Relaxed structures from a DFT study of the aqueous cleavage of the Ge-Ge bond of GeH2(OH)-GeH3 (a cluster model of germanium) by F⁻; 3 further explicit waters

They can include metastable forms and fragments. Learned potentials proposed many of the starting structures.

The reactants' complex (1 F, 2 Ge, 12 H and 4 O atoms, charge -1, singlet), relaxed in B3LYP-D4 in a continuum of water:
19
pbc="F F F"
O 0.432 -0.548 -1.638
Ge -0.498 -1.794 -0.675
Ge -0.253 -1.309 1.703
F -0.707 1.757 -1.52
O 1.193 2.584 0.112
O 2.68 0.157 -0.258
O -2.792 1.321 -0.044
H -0.032 0.343 -1.617
H 0.166 -3.124 -1.081
H -1.963 -1.754 -1.16
H 1.23 -1.409 2.114
H -1.064 -2.316 2.545
H -0.752 0.114 2.024
H 1.795 1.812 0.083
H 0.456 2.32 -0.498
H 1.898 -0.156 -0.785
H 2.64 -0.362 0.56
H -1.985 1.487 -0.609
H -2.446 0.875 0.744

The products' complex (1 F, 2 Ge, 12 H and 4 O atoms, charge -1, singlet), relaxed in B3LYP-D4 in a continuum of water:
19
pbc="F F F"
O 0.124 1.464 0.545
Ge 0.502 0.477 2.054
Ge 1.443 -0.082 -2.581
F 0.472 2.214 3.014
O -1.904 -1.927 0.021
O 0.427 -1.165 1.041
O -2.251 0.772 -0.702
H 0.113 2.398 0.806
H -0.673 0.019 2.931
H 1.99 0.355 2.419
H 0.126 -0.853 -2.402
H 2.126 -0.529 -3.887
H 2.378 -0.378 -1.394
H -2.452 -2.206 0.769
H -1.022 -1.672 0.425
H 1.157 1.428 -2.645
H 1.12 -1.201 0.364
H -1.414 1.073 -0.277
H -2.262 -0.189 -0.501

An intermediate (1 F, 2 Ge, 12 H and 4 O atoms, charge -1, singlet), relaxed in B3LYP-D4 in a continuum of water:
19
pbc="F F F"
O -1.178 1.953 -0.8
Ge 0.035 0.573 -1.503
Ge 1.768 0.783 0.194
F 1.208 -1.051 -2.24
O -0.631 -1.552 1.703
O -1.974 0.841 1.477
O 0.492 -2.948 -0.518
H -0.713 2.791 -0.651
H 0.281 1.237 -2.871
H -1.091 -0.466 -1.422
H 2.27 -0.58 0.709
H 1.279 1.603 1.411
H 2.991 1.527 -0.395
H 0.139 -1.329 2.247
H -1.111 -0.693 1.591
H -1.709 1.31 0.629
H -2.928 0.697 1.4
H 0.783 -2.267 -1.175
H 0.089 -2.43 0.211

An intermediate (1 F, 2 Ge, 12 H and 4 O atoms, charge -1, singlet), relaxed in B3LYP-D4 in a continuum of water:
19
pbc="F F F"
O 0.818 -0.269 -1.714
Ge 1.555 1.351 -1.62
Ge -2.439 0.026 -1.14
F 1.671 1.678 0.159
O 1.795 -2.219 0.06
O -0.417 0.909 1.854
O 0.362 -1.667 2.416
H -0.184 -0.227 -1.597
H 3.003 1.248 -2.08
H 0.633 2.453 -2.133
H -3.428 1.033 -1.892
H -3.532 -1.124 -0.946
H -2.702 0.677 0.308
H 1.459 -1.542 -0.566
H 1.31 -2.043 0.896
H 0.291 1.232 1.263
H -1.202 0.837 1.276
H 0.073 -0.733 2.259
H 0.935 -1.622 3.196

An intermediate (1 F, 2 Ge, 12 H and 4 O atoms, charge -1, singlet), relaxed in B3LYP-D4 in a continuum of water:
19
pbc="F F F"
O 1.427 0.559 -0.266
Ge 0.888 0.066 -1.917
Ge -0.983 2.545 0.98
F 2.497 0.442 -2.747
O 1.675 -1.488 1.495
O -1.226 -0.488 -0.989
O -0.765 -2.481 0.8
H 0.798 1.214 0.152
H 0.02 1.077 -2.654
H 0.911 -1.441 -2.13
H -1.624 2.637 2.444
H -2.237 1.734 0.371
H -1.541 3.968 0.504
H 2.423 -2.037 1.213
H 1.652 -0.732 0.852
H -1.587 0.279 -0.502
H -1.12 -1.205 -0.309
H 0.128 -2.193 1.121
H -1.337 -2.454 1.582

A reactant or product on its own (1 F, 1 Ge, 3 H and 1 O atoms, singlet), relaxed in B3LYP-D4 in a continuum of water:
6
pbc="F F F"
O 0.272 -0.754 1.134
Ge -0.311 0.143 -0.304
F 0.393 1.786 -0.117
H 1.168 -1.109 1.014
H -1.812 0.328 -0.128
H 0.291 -0.394 -1.6
